Relaxed point defects in MgSnP2 (I-42d)

Each is one defect in a periodic cell, named by the atoms that it adds and removes. Nearby atoms may have rearranged, and its site needn't be the most stable one. Unless it was free, the lattice is the bulk crystal's, which may come from another functional.

One interstitial P atom (Mg12P25Sn12, charge -2, atomic moments summing to 0.5 μB), relaxed in r2SCAN+rVV10:
49
Lattice="2.9422 -8.8265 -5.7304 2.9422 8.8265 -5.7304 8.8265 -2.9422 5.7304" pbc="T T T"
Mg 5.796 -2.963 -8.769
Mg 5.906 2.825 -8.68
Sn 8.843 -0.096 -8.649
P 4.471 -4.524 -7.257
P 7.354 -1.522 -7.207
P 4.442 1.715 -6.894
Sn 11.785 -0.085 -5.765
Sn 5.952 0.019 -5.795
Sn 5.865 -5.977 -5.748
Mg 8.833 -2.95 -5.732
Mg 8.853 2.903 -5.723
Mg 2.899 3.15 -5.491
Sn 11.348 -5.351 -4.988
P 4.391 -7.56 -4.416
P 4.481 -1.485 -4.395
P 7.334 -4.473 -4.327
P 10.249 -1.385 -4.266
P 7.363 1.477 -4.281
P 4.57 4.489 -4.228
P 13.187 -3.99 -3.723
Mg 3.029 0.024 -2.979
Sn 5.899 -2.966 -2.928
Mg 8.85 5.799 -2.859
Mg 8.783 -5.906 -2.797
Mg 8.799 0.072 -2.816
Sn 5.974 2.981 -2.846
Sn 11.661 -2.557 -2.546
P 10.628 1.362 -1.681
P 1.635 -1.528 -1.572
P 4.464 -4.473 -1.511
P 7.343 -1.503 -1.451
P 4.455 1.487 -1.483
P 7.321 -7.453 -1.423
P 10.238 -4.305 -1.409
P 7.36 4.426 -1.412
P 10.313 -10.472 -1.341
Mg 11.875 -5.841 -0.217
Sn 3.026 -2.99 -0.068
Sn 8.763 -2.947 0.049
Mg 5.896 0.015 -0.019
P 10.634 2.739 -0.01
Mg 11.632 5.39 -0.029
P 10.485 -7.432 1.178
P 4.477 -1.522 1.383
P 10.243 -1.463 1.429
P 7.422 -4.496 1.46
P 7.257 1.337 1.617
Sn 9.093 -5.986 2.661
Sn 8.76 -0.123 2.94
